Relaxed structures from a DFT study of an O vacancy near the interface of HfO2/SiO2 on Si(110)

They can include metastable forms and reference structures, such as a clean host or a free molecule. Learned potentials proposed many of the starting structures, and made any amorphous part.

A periodic cell (H4Hf34O129Si122, charge +1, net moment 1 μB), relaxed in HSE06:
289
Lattice="10.8885 0 0 0 11.549 0 -0.6497 0.8591 35.8661" pbc="T T T"
Si 2.399 5.858 0.203
Si 8.018 5.979 0.312
Si 1.171 7.906 0.348
Si 6.714 7.956 0.268
Si 2.55 9.85 0.274
Si 7.903 10.021 0.335
Si 6.762 3.944 0.368
Si 6.5 0.363 0.523
Si 8.107 2.031 0.522
Si 2.584 2.127 0.481
Si 1.113 3.937 0.546
Si 1.235 0.213 0.575
Si 3.93 5.95 2.096
Si 5.309 7.891 2.188
Si 3.894 9.783 2.237
Si 5.349 4.05 2.283
Si 9.338 5.964 2.294
Si 10.715 7.905 2.302
Si 9.326 9.841 2.268
Si 5.183 0.191 2.401
Si 9.44 2.082 2.422
Si 3.931 2.161 2.385
Si 10.695 4.041 2.449
Si 10.766 0.154 2.461
Si 2.59 5.969 4.118
Si 6.642 0.168 4.239
Si 6.661 4.053 4.231
Si 8.005 5.977 4.22
Si 1.19 7.874 4.217
Si 6.621 7.876 4.161
Si 2.568 9.776 4.205
Si 7.993 9.791 4.209
Si 1.249 0.166 4.311
Si 2.541 2.139 4.272
Si 7.985 2.101 4.257
Si 1.208 4.07 4.306
Si 5.279 0.178 6.141
Si 5.284 4.042 6.135
Si 3.916 5.958 6.092
Si 9.362 5.966 6.14
Si 5.28 7.871 6.089
Si 3.938 9.793 6.126
Si 9.361 9.79 6.139
Si 10.721 0.172 6.162
Si 3.936 2.115 6.155
Si 9.369 2.109 6.172
Si 10.722 4.046 6.214
Si 10.74 7.873 6.153
Si 7.988 5.961 8.037
Si 6.613 7.867 8.013
Si 1.228 11.719 8.028
Si 2.574 2.107 8.069
Si 8 2.107 8.094
Si 1.214 4.026 8.127
Si 6.639 4.028 8.059
Si 2.579 5.94 8.058
Si 1.232 7.879 8.061
Si 2.584 9.799 8.06
Si 7.977 9.786 8.055
Si 6.635 11.729 8.054
Si 9.418 5.971 9.893
Si 5.243 7.857 9.924
Si 10.7 11.704 9.865
Si 3.895 2.11 10.015
Si 9.411 2.1 9.993
Si -0.16 4.048 10.049
Si 5.309 4 10.002
Si 3.917 5.903 10.018
Si -0.135 7.892 9.966
Si 3.912 9.8 10.02
Si 9.355 9.79 9.964
Si 5.268 11.726 9.961
Si 6.7 7.839 11.74
Si 2.371 2.143 11.843
Si 6.854 3.991 11.802
Si 8.09 5.963 11.779
Si 1.125 11.707 11.75
Si 6.679 11.745 11.825
Si 1.25 7.838 11.872
Si 8.021 9.787 11.914
Si 8.114 2.029 11.952
Si 2.549 5.91 11.972
Si 2.518 9.819 11.954
Si 1.034 4.044 12.098
Si 5.378 4.076 13.536
Si 5.165 0.425 13.568
Si 3.837 2.325 13.588
Si 5.369 7.973 13.622
Si 4.117 9.911 13.698
Si -0.139 11.653 13.691
Si 4.065 5.973 13.789
Si 9.284 5.953 13.78
Si -0.081 7.743 13.771
Si 9.478 9.638 13.807
Si 9.237 1.861 14.069
Si 10.454 3.949 14.104
O 1.195 11.748 14.704
H 5.875 0.668 14.825
H 8.292 6.161 14.87
O 6.371 8.306 14.882
O 3.288 2.752 15.121
O 5.623 3.935 15.211
O 0.798 7.775 15.199
O 3.499 5.451 15.285
O 8.763 9.288 15.267
O 3.931 9.729 15.342
O 8.266 1.454 15.371
O 0.26 4.162 15.624
Si 4.093 4.007 15.837
Si 7.264 9.201 15.863
O 6.862 10.761 16.06
Si 1.232 11.465 16.276
O 0.414 10.085 16.507
Si 7.63 0.553 16.572
Si 0.96 8.564 16.581
Si 3.477 9.884 16.851
O 2.693 11.297 16.93
O 0.523 1.105 17.043
Si -0.156 4.441 17.141
O 2.485 8.622 17.11
O 9.373 5.335 17.239
O 7.117 8.46 17.28
O 4.011 3.887 17.433
O 6.545 1.375 17.473
O 8.793 11.615 17.606
O 0.117 7.897 17.768
O 10.386 3.127 18.014
O 1.017 5.191 17.983
O 4.523 9.882 18.093
Si 0.453 1.904 18.412
Si 8.565 5.74 18.549
O 6.98 5.879 18.525
O 1.895 2.328 19.05
O 8.929 7.315 19.017
Si 6.494 1.727 19.055
Hf 6.789 7.902 19.079
Si 10.435 7.922 19.237
O 7.292 3.088 19.327
Hf 3.708 3.601 19.348
Hf 9.117 11.098 19.449
Si 1.236 5.41 19.576
O 4.725 7.856 19.638
Si 4.165 9.43 19.622
O -0.123 0.989 19.656
O 4.996 1.973 19.677
O 7.691 9.562 19.775
O 7.266 0.538 19.903
O 8.926 4.997 19.936
O 2.799 5.53 19.853
O 10.346 9.341 20.005
O 0.37 6.768 20.084
O 2.671 9.735 20.102
O 5.029 4.786 20.385
O 0.524 4.319 20.52
Hf 6.986 4.482 20.664
O 5.157 10.061 20.725
O 6.671 6.628 21.018
Hf 1.594 1.537 21.088
O 3.038 2.916 21.194
Hf 4.433 6.576 21.349
Hf 6.891 10.656 21.484
O 8.992 11.183 21.504
Hf 10.131 5.425 21.664
O 3.108 11.984 21.743
O 9.49 7.343 22.009
O 3.066 7.964 22.014
O 0.665 11.166 22.044
O 6.271 3.173 22.1
Hf 2.475 9.99 22.11
Hf 4.565 2.002 22.185
Hf 9.925 9.415 22.228
O 8.246 4.932 22.486
O 7.784 9.066 22.502
O 5.87 11.94 22.589
O 3.418 5.609 22.824
Hf 7.588 7.077 22.845
O 0.966 2.143 22.891
O 0.613 5.629 22.972
O 0.887 8.783 22.953
O 5.576 7.416 23.097
O 8.943 2.144 23.18
Hf 10.287 0.755 23.343
Hf 1.843 7.033 23.496
O 3.818 10.034 23.739
O 3.749 3.021 23.84
Hf 7.448 3.219 23.794
O 9.527 10.507 23.896
O 6.019 4.825 24.453
Hf 4.987 11.697 24.526
Hf 4.009 4.915 24.586
Hf 4.909 8.534 24.645
O 6.27 1.826 24.746
O 6.373 10.063 24.677
Hf 1.947 2.344 24.787
O 8.334 6.734 24.764
O 3.375 7.151 24.874
O 0.327 1.019 25.067
O 3.178 0.837 25.303
O 2.084 4.332 25.323
O 0.72 6.788 25.383
Hf 8.246 10.306 25.648
O 7.92 3.613 25.726
Hf 7.125 5.5 26.149
O 5.875 7.151 26.052
Hf 9.841 7.242 26.146
O 9.795 9.129 26.063
O 8.904 11.997 26.28
O 4.492 9.289 26.602
O 5.309 11.859 26.628
O 3.895 5.451 26.703
Hf 6.438 2.334 26.769
O 1.598 2.085 26.916
Hf 1.741 5.685 26.876
Hf -0.098 12.07 27.073
O 4.422 2.589 27.243
O 7.393 9.803 27.339
Hf 3.248 0.841 27.427
O 8.583 6.16 27.384
O 1.718 10.87 27.41
O 6.213 4.279 27.462
Hf 4.425 7.388 27.487
O 0.126 4.681 27.606
O 2.426 7.586 27.612
O -0.099 7.379 28.014
Hf 5.644 10.253 27.963
Hf 1.093 9.055 28.295
O 6.939 1.617 28.491
O -0.464 1.792 28.457
Hf 4.394 4.223 28.477
O 2.445 4.563 28.519
O 10.359 10.483 28.489
Hf 1.014 3.059 28.749
O 4.905 6.111 29.045
O 5.232 8.567 28.973
O 4.285 11.486 29.025
Hf 9.767 5.69 29.058
O 2.621 1.858 29.294
O 8.233 4.661 29.785
O 8.088 11.315 29.781
Si 9.56 10.683 29.904
Si 7.348 1.184 29.988
O 1.752 8.976 30.078
O 0.18 4.373 30.168
O 4.687 3.333 30.348
O 9.349 9.216 30.442
Hf 4.097 1.187 30.632
O 8.344 2.237 30.662
O 9.708 6.774 30.692
Hf 5.35 7.269 30.669
O 6.026 0.956 30.872
O -0.375 11.546 30.867
O 7.218 7.675 30.974
Si 8.168 3.775 31.127
Si 8.779 7.957 31.251
O 3.985 8.429 31.424
Si 2.39 8.514 31.515
O 0.441 2.357 31.651
Si 0.055 3.933 31.748
O 4.858 5.627 31.724
Si 5.196 4.075 31.759
O 6.787 3.917 31.936
O 1.795 7.066 31.917
O 3.326 11.78 32.148
Si -0.182 0.933 32.157
O 9.394 4.114 32.151
O 1.118 4.692 32.681
O 1.963 9.552 32.657
O 4.412 3.117 32.827
O 8.915 8.322 32.814
O 9.309 1.107 32.937
O 0.91 11.85 33.139
Si 1.291 6.232 33.199
Si 2.302 11.044 33.167
O -0.186 6.652 33.653
Si 9.566 7.676 34.124
Si 8.967 1.136 34.515
Si 4.354 3.057 34.466
O 2.272 6.447 34.484
O 2.763 10.918 34.72
O 8.152 2.479 34.925
O 2.813 3.062 34.94
O 8.439 6.852 34.927
H 5.169 8.778 34.938
O 8.171 11.32 34.888
O 5.04 1.688 34.999
O 5.122 4.405 34.955
O 10.253 8.831 35.021
O -0.51 1.225 35.248
H -0.472 4.63 35.266

A periodic cell (H8Hf68O259Si244, charge +2), relaxed in HSE06:
579
Lattice="10.8885 11.549 0 -10.8885 11.549 0 -0.6497 0.8591 35.8661" pbc="T T T"
Si 2.398 5.856 0.191
Si 2.402 17.411 0.205
Si -2.872 5.986 0.306
Si 1.168 7.903 0.332
Si -4.175 7.965 0.267
Si 6.712 7.969 0.269
Si 2.547 9.848 0.261
Si -8.338 9.863 0.275
Si -2.984 10.029 0.334
Si 7.906 10.03 0.341
Si -2.868 17.544 0.294
Si 1.179 19.463 0.346
Si -4.122 15.505 0.355
Si 6.76 15.5 0.362
Si 1.112 3.94 0.548
Si -4.385 11.921 0.522
Si 6.503 11.918 0.532
Si -2.779 13.591 0.518
Si 8.107 13.59 0.529
Si -8.299 13.684 0.475
Si 2.588 13.681 0.476
Si 1.116 15.492 0.548
Si -9.653 11.773 0.575
Si 1.24 11.766 0.568
Si 3.929 5.96 2.089
Si 3.932 17.51 2.098
Si -5.579 7.903 2.19
Si 5.307 7.903 2.189
Si -6.994 9.795 2.238
Si 3.889 9.792 2.232
Si -1.555 5.973 2.291
Si -0.175 7.912 2.29
Si -1.561 9.851 2.265
Si -5.537 15.612 2.273
Si 5.349 15.61 2.279
Si -1.551 17.525 2.281
Si -0.171 19.465 2.298
Si -1.56 21.4 2.273
Si -1.452 2.095 2.43
Si 5.18 11.749 2.405
Si -5.705 11.752 2.399
Si -1.448 13.642 2.419
Si -6.955 13.723 2.381
Si 3.931 13.72 2.383
Si -0.195 15.601 2.447
Si -0.125 0.169 2.46
Si -0.195 4.052 2.452
Si -0.12 11.714 2.454
Si 2.588 5.984 4.114
Si 2.588 17.533 4.119
Si -2.885 5.992 4.22
Si -4.269 7.891 4.164
Si 1.187 7.887 4.21
Si 6.617 7.89 4.164
Si -8.323 9.791 4.204
Si -2.896 9.807 4.205
Si 2.564 9.79 4.201
Si 7.991 9.806 4.211
Si -4.247 11.732 4.237
Si 6.638 11.731 4.245
Si -4.229 15.617 4.223
Si 6.658 15.617 4.229
Si -2.884 17.541 4.209
Si 1.188 19.437 4.215
Si 1.206 4.086 4.309
Si -9.642 11.731 4.311
Si 1.246 11.73 4.307
Si -8.349 13.703 4.268
Si -2.905 13.665 4.253
Si 2.539 13.702 4.269
Si 7.98 13.665 4.264
Si 1.207 15.634 4.304
Si -1.53 5.984 6.143
Si 3.913 5.976 6.09
Si -5.612 7.889 6.093
Si -0.152 7.89 6.149
Si 5.276 7.889 6.094
Si -6.955 9.811 6.126
Si -1.531 9.807 6.136
Si 3.933 9.81 6.126
Si -5.613 11.745 6.137
Si 5.275 11.745 6.146
Si -5.608 15.608 6.128
Si 5.282 15.609 6.133
Si -1.532 17.533 6.133
Si 3.914 17.525 6.093
Si -0.154 19.44 6.149
Si -1.532 21.357 6.142
Si -1.524 2.127 6.18
Si -0.17 4.064 6.218
Si -0.172 11.739 6.157
Si 10.716 11.739 6.163
Si -6.957 13.682 6.153
Si -1.524 13.675 6.17
Si 3.932 13.682 6.153
Si -0.17 15.613 6.211
Si -2.904 5.982 8.043
Si -4.282 7.887 8.022
Si 6.606 7.89 8.022
Si -9.668 11.742 8.031
Si -4.26 11.749 8.05
Si 1.225 11.742 8.022
Si -2.908 17.531 8.029
Si 1.206 4.049 8.136
Si 2.574 5.963 8.057
Si 1.228 7.902 8.057
Si -8.312 9.822 8.059
Si -2.918 9.805 8.051
Si 2.58 9.822 8.061
Si 7.97 9.808 8.059
Si 6.63 11.752 8.061
Si -8.322 13.679 8.068
Si -2.895 13.677 8.092
Si 2.57 13.679 8.067
Si 7.996 13.678 8.106
Si -4.257 15.598 8.053
Si 1.208 15.599 8.126
Si 6.635 15.6 8.058
Si 2.574 17.513 8.058
Si 1.225 19.451 8.055
Si -1.475 5.997 9.903
Si -5.65 7.883 9.938
Si 5.239 7.887 9.94
Si -0.195 11.726 9.856
Si -1.48 17.549 9.884
Si -0.196 23.279 9.871
Si -1.488 2.124 10.014
Si 3.909 5.932 10.02
Si -0.138 7.916 9.964
Si -6.987 9.823 10.02
Si -1.537 9.812 9.957
Si 3.906 9.828 10.024
Si -5.633 11.749 9.953
Si 5.265 11.753 9.972
Si -7.004 13.683 10.014
Si -1.485 13.672 9.992
Si 3.89 13.685 10.014
Si -5.593 15.575 9.991
Si -0.171 15.623 10.045
Si 5.301 15.577 9.997
Si 3.907 17.479 10.023
Si -0.145 19.468 9.957
Si -1.541 21.366 9.97
Si -0.165 4.071 10.065
Si 1.119 11.729 11.739
Si -2.804 5.998 11.79
Si -4.192 7.875 11.759
Si 6.689 7.881 11.766
Si -9.777 11.734 11.761
Si -4.22 11.768 11.81
Si 6.665 11.771 11.848
Si -8.523 13.716 11.849
Si 2.357 13.718 11.833
Si -4.043 15.573 11.783
Si 6.85 15.573 11.793
Si -2.816 17.551 11.764
Si 1.244 7.867 11.875
Si -2.865 9.822 11.909
Si 8.023 9.822 11.931
Si -2.796 13.606 11.942
Si 1.233 19.416 11.866
Si 2.542 5.939 11.976
Si -8.381 9.844 11.956
Si 2.517 9.845 11.962
Si 8.101 13.61 11.978
Si 2.531 17.486 11.974
Si 1.03 4.07 12.117
Si 1.017 15.616 12.094
Si -5.513 15.657 13.518
Si 5.364 15.653 13.513
Si -5.521 8.004 13.646
Si -5.722 11.991 13.563
Si 5.142 11.997 13.592
Si -7.046 13.895 13.586
Si 3.821 13.9 13.577
Si 5.368 8.009 13.663
Si -6.781 9.937 13.701
Si 4.09 9.931 13.739
Si -0.149 11.708 13.676
Si -0.151 23.25 13.708
Si -1.611 5.992 13.794
Si 4.066 6.006 13.786
Si -0.088 7.783 13.775
Si -1.411 9.685 13.804
Si -1.627 17.534 13.761
Si 4.057 17.553 13.782
Si -0.094 19.319 13.766
Si -1.416 21.225 13.836
Si -1.67 1.908 14.107
Si -0.439 3.995 14.135
Si -1.694 13.432 14.064
Si -0.479 15.519 14.082
O -9.692 11.818 14.707
O 1.195 11.873 14.674
H -4.995 12.213 14.815
H 5.853 12.291 14.839
H -2.625 17.742 14.847
H -2.591 6.199 14.898
O -4.548 8.329 14.932
O 6.339 8.337 14.954
O -7.588 14.323 15.122
O 3.282 14.333 15.113
O 0.791 7.82 15.204
O -5.254 15.513 15.192
O 5.626 15.508 15.185
O 0.818 19.315 15.174
O 3.502 5.475 15.279
O -2.148 9.337 15.251
O -6.975 9.782 15.346
O 3.502 17.029 15.282
O -2.152 20.878 15.286
O 3.84 9.714 15.371
O -2.648 13.009 15.379
O 8.251 13.061 15.42
O 0.195 15.727 15.608
O 0.254 4.239 15.652
Si -6.781 15.584 15.821
Si 4.101 15.583 15.817
Si -3.622 9.216 15.895
Si 7.243 9.262 15.901
O -4.044 10.77 16.126
O 6.836 10.826 16.06
Si 1.222 11.553 16.239
Si -9.661 11.485 16.268
O 0.392 10.176 16.404
O 0.427 21.636 16.434
Si 0.976 20.12 16.547
Si 0.884 8.646 16.572
Si -3.28 12.127 16.599
Si 7.6 12.153 16.61
Si -7.417 9.912 16.86
Si 3.41 9.925 16.885
O 2.667 11.365 16.922
O -8.214 11.32 16.954
O 0.49 12.715 17.03
O -10.414 12.629 17.064
Si -0.243 16.022 17.113
O 2.49 20.186 17.105
Si -0.113 4.5 17.186
O 2.38 8.701 17.194
O -1.597 16.927 17.203
O -3.706 8.447 17.307
O -1.465 5.385 17.376
O 7.109 8.591 17.356
O -6.851 15.475 17.419
O 4.042 15.465 17.414
O -4.371 12.962 17.494
O 6.512 12.951 17.54
O 8.748 11.647 17.649
O -2.116 11.672 17.644
O -0.08 8.058 17.707
O 0.111 19.476 17.73
O 0.925 16.792 17.936
O -0.452 3.163 18.023
O 1.077 5.243 18.009
O -0.57 14.717 18.007
O -6.369 9.906 18.101
O 4.48 9.944 18.108
Si 0.472 1.919 18.411
Si 0.417 13.513 18.397
Si -2.354 17.382 18.526
O -3.938 17.533 18.547
O -3.841 5.853 18.643
Si -2.25 5.735 18.715
O -8.957 13.851 19.022
O 1.861 13.946 19.019
O -1.962 18.951 18.99
Hf -4.055 7.913 19.118
Si 6.495 13.338 19.114
Si -4.388 13.353 19.066
O -1.935 7.316 19.177
Si -0.442 8.001 19.25
Si -0.446 19.54 19.203
Hf -4.093 19.554 19.154
O -3.603 14.725 19.299
O 7.28 14.704 19.347
Hf -7.239 15.271 19.318
Hf 3.639 15.272 19.311
Hf 9.117 11.146 19.486
Hf -1.792 11.156 19.489
Si 1.177 17.004 19.521
Si 1.235 5.547 19.611
Si -6.71 9.455 19.635
O -0.122 1.034 19.672
O -6.123 7.896 19.674
O 4.727 7.937 19.675
Si 4.195 9.521 19.66
O -0.141 12.596 19.655
O -5.884 13.615 19.734
O 2.751 17.096 19.727
O -3.244 9.636 19.802
O 4.985 13.596 19.762
O 2.818 5.595 19.879
O 7.726 9.632 19.923
O -3.646 12.174 19.946
O -1.966 16.64 19.908
O -0.513 20.968 19.949
O 0.552 6.977 19.997
O -0.574 9.423 20.021
O 7.258 12.166 19.996
O -1.913 4.969 20.103
O -8.207 9.751 20.119
O 0.365 18.382 20.056
O 2.717 9.843 20.166
O -5.858 16.374 20.396
O 0.568 4.362 20.478
O 0.487 15.928 20.494
O 4.978 16.354 20.496
Hf -3.883 16.125 20.647
Hf -3.926 4.541 20.715
O 5.253 10.139 20.714
O -5.766 10.134 20.758
O -4.207 6.698 21.016
O -4.2 18.261 21.026
Hf -9.265 13.03 21.069
Hf 1.539 13.124 21.086
O -7.862 14.507 21.138
O 2.965 14.537 21.133
Hf 4.416 6.625 21.353
Hf -4.023 10.709 21.517
O -1.929 11.25 21.541
O 9.049 11.281 21.539
Hf 4.534 18.21 21.454
Hf 6.913 10.775 21.611
Hf -0.764 17.049 21.654
O -7.694 12.033 21.782
O 3.072 12.077 21.81
Hf -0.801 4.653 21.92
O 3.025 7.97 22.015
O -10.15 11.204 21.987
O 0.646 11.202 22.036
Hf -6.277 13.642 21.96
Hf 4.553 13.65 21.96
O -1.393 18.973 21.999
O -1.357 7.418 22.123
Hf -8.345 10.021 22.128
O 6.35 14.616 22.068
O -4.569 14.752 22.052
O 3.151 19.554 22.068
Hf -0.997 9.398 22.236
Hf 2.424 10.014 22.159
Hf -0.861 21.038 22.23
O -2.832 4.996 22.528
O -3.175 9.136 22.489
O -2.64 16.539 22.466
O -5.138 12.019 22.644
O 5.614 12.008 22.607
O -3.05 20.739 22.627
O -1.431 2.878 22.712
O 1.048 2.167 22.833
O 3.396 5.577 22.78
Hf -3.175 7.073 22.819
O 3.435 17.165 22.839
O 0.895 13.728 22.869
Hf -3.279 18.727 22.858
O 0.968 20.346 22.913
O 0.516 5.551 22.973
O 0.875 8.808 22.988
O 0.62 17.225 22.951
O -5.265 7.38 23.136
O 5.572 7.453 23.092
O -1.973 13.714 23.161
Hf -0.726 0.904 23.253
Hf -0.659 12.296 23.312
Hf 1.754 6.99 23.44
Hf 1.868 18.597 23.512
O -7.03 14.441 23.739
O 3.724 14.436 23.727
Hf 7.565 14.455 23.747
O 3.733 10.037 23.76
O -6.997 10.05 23.761
Hf -3.445 14.793 23.789
O -1.395 10.509 23.919
O 8.234 12.519 23.869
O -1.064 22.057 23.886
O -4.875 16.359 24.438
O 5.974 16.235 24.468
Hf -6.878 16.429 24.527
Hf 4.83 8.528 24.639
O 6.258 10.134 24.59
Hf -5.815 11.672 24.603
Hf 4.948 11.697 24.575
Hf 4.012 16.358 24.554
Hf -5.961 8.493 24.655
O -4.503 10.097 24.732
Hf -8.92 13.831 24.744
O -2.56 18.28 24.744
O -2.556 6.737 24.776
O 3.323 7.106 24.808
O -4.557 13.355 24.783
O 6.045 13.42 24.791
Hf 1.896 13.851 24.76
O 3.386 18.715 24.902
O 0.279 12.564 25.047
O -10.635 12.69 25.007
O 2.135 4.263 25.26
O -7.658 12.337 25.262
O 3.125 12.342 25.274
O 2.072 15.829 25.281
O 0.708 6.736 25.356
Hf 8.273 10.548 25.397
O 0.713 18.373 25.377
O -2.952 3.506 25.644
Hf -2.607 10.288 25.692
O -2.94 15.193 25.71
Hf -3.749 5.428 26.043
O -4.992 7.1 26.039
O -5.044 18.693 26.015
O -1.213 20.749 25.96
Hf -1.047 7.212 26.14
O -1.052 9.113 26.087
Hf -3.753 17.08 26.126
Hf -1.07 18.889 26.133
O -1.999 11.991 26.328
O 8.944 12.01 26.45
O -6.366 9.249 26.612
O 4.48 9.267 26.601
O 5.249 11.822 26.629
O 3.917 5.432 26.654
O -5.542 11.819 26.659
Hf 6.421 13.882 26.748
O 3.892 16.951 26.659
Hf 1.78 5.659 26.824
Hf -4.38 13.907 26.784
Hf 1.744 17.215 26.831
O -9.236 13.598 26.88
O 1.577 13.61 26.901
O 7.346 9.883 27.047
Hf -10.948 12.06 27.05
Hf -0.092 12.07 27.076
O -6.413 14.121 27.205
O 4.395 14.118 27.212
O -2.281 6.064 27.332
O -3.482 9.747 27.365
O -9.108 10.844 27.39
O 1.706 10.852 27.394
Hf -7.596 12.37 27.425
Hf 3.237 12.358 27.431
O 6.227 15.808 27.425
O -2.312 17.759 27.369
Hf -6.448 7.329 27.466
Hf 4.439 7.374 27.487
O -4.641 15.844 27.457
O 0.169 4.649 27.568
O 2.43 7.555 27.586
O 0.132 16.244 27.599
O 2.438 19.081 27.62
Hf 5.716 10.237 27.927
O -0.109 7.349 28.005
Hf -5.229 10.195 27.994
O -0.119 18.996 27.991
Hf 1.073 9.029 28.265
Hf 1.15 20.6 28.303
O -0.39 1.756 28.468
O 2.48 4.558 28.479
O -0.529 10.479 28.489
O 6.84 13.141 28.494
O -3.94 13.198 28.52
O -0.464 13.341 28.46
Hf -6.469 15.748 28.453
Hf 4.398 15.733 28.452
O 2.453 16.089 28.483
O -0.468 22.007 28.483
Hf 1.054 3.05 28.712
Hf 1.019 14.603 28.745
O 5.345 8.53 28.936
Hf -1.111 5.643 29.021
O -5.663 8.513 28.975
O 4.28 11.449 29.008
O -6.576 11.464 29.037
Hf -1.111 17.259 29.029
O -5.995 17.639 29.04
O 4.908 17.613 29.028
O -8.212 13.406 29.259
O 2.616 13.38 29.277
O -2.637 4.603 29.748
O 8.067 11.281 29.66
O -2.804 11.311 29.778
O -2.626 16.204 29.757
Si -1.347 22.202 29.849
Si -1.335 10.667 29.9
Si -3.529 12.734 30.006
Si 7.324 12.687 29.959
O 0.205 4.337 30.14
O 1.726 8.947 30.051
O 1.793 20.517 30.093
O 0.197 15.928 30.155
O 4.689 14.834 30.33
O -6.186 14.877 30.335
O -1.558 9.193 30.417
O -1.619 20.737 30.366
O -1.185 6.74 30.65
Hf -6.772 12.73 30.634
Hf 4.108 12.689 30.609
O 8.341 13.727 30.623
Hf -5.533 7.218 30.66
Hf 5.358 7.25 30.658
O -2.53 13.786 30.675
O -1.155 18.318 30.681
O -0.387 11.528 30.871
O 6.033 12.435 30.884
O -4.848 12.502 30.895
O -0.445 23.059 30.866
O -3.669 7.632 30.96
O -3.664 19.155 31.026
Si -2.712 3.72 31.09
Si -2.705 15.334 31.11
Si -2.107 7.921 31.222
Si -2.103 19.487 31.24
O -6.873 8.391 31.44
O 3.972 8.418 31.362
Si 2.377 8.495 31.486
Si 2.422 20.043 31.529
O 0.447 2.317 31.636
O 0.436 13.902 31.633
Si 0.066 3.894 31.72
Si 0.063 15.483 31.733
Si -5.686 15.624 31.746
Si 5.203 15.577 31.738
O 4.862 17.127 31.709
O -6.045 17.17 31.72
O 1.791 7.049 31.906
O 6.797 15.419 31.899
O -4.09 15.488 31.909
O 1.807 18.602 31.922
O -1.487 4.067 32.112
O -7.576 11.789 32.143
O 3.325 11.759 32.133
Si -11.095 12.453 32.141
Si -0.184 12.479 32.149
O -1.484 15.676 32.138
O 1.961 9.538 32.629
O 1.117 4.668 32.659
O 1.123 16.232 32.682
O 2.008 21.079 32.676
O -1.961 8.291 32.784
O 4.426 14.638 32.824
O -6.46 14.66 32.817
O -1.915 19.9 32.785
O -1.578 12.659 32.935
O 9.298 12.665 32.937
Si 2.297 11.027 33.15
O -10.007 11.798 33.112
O 0.911 11.844 33.125
Si 1.287 6.207 33.184
Si -8.591 11.039 33.163
Si 1.297 17.771 33.203
O -0.192 6.619 33.643
O -0.179 18.195 33.661
Si -1.32 7.658 34.104
Si -1.308 19.239 34.109
O 2.264 6.429 34.471
Si -1.919 12.692 34.512
Si 8.97 12.695 34.517
Si -6.528 14.609 34.458
Si 4.36 14.6 34.462
O 2.277 17.989 34.488
O -8.133 10.946 34.72
O 2.756 10.9 34.704
O -2.454 6.856 34.919
H -5.724 8.789 34.941
H 5.166 8.797 34.941
O -2.714 11.327 34.888
O 8.177 11.329 34.898
O -2.733 14.035 34.922
O 8.158 14.037 34.935
O -8.069 14.618 34.933
O 2.818 14.615 34.935
O 5.128 15.949 34.948
O -5.761 15.958 34.944
O -2.461 18.436 34.898
O -0.627 8.817 34.993
O -5.844 13.241 34.996
O 5.041 13.233 35.008
O -0.623 20.386 35.016
O -0.498 1.233 35.236
O -0.505 12.781 35.242
H -0.476 4.628 35.272
H -0.472 16.187 35.269
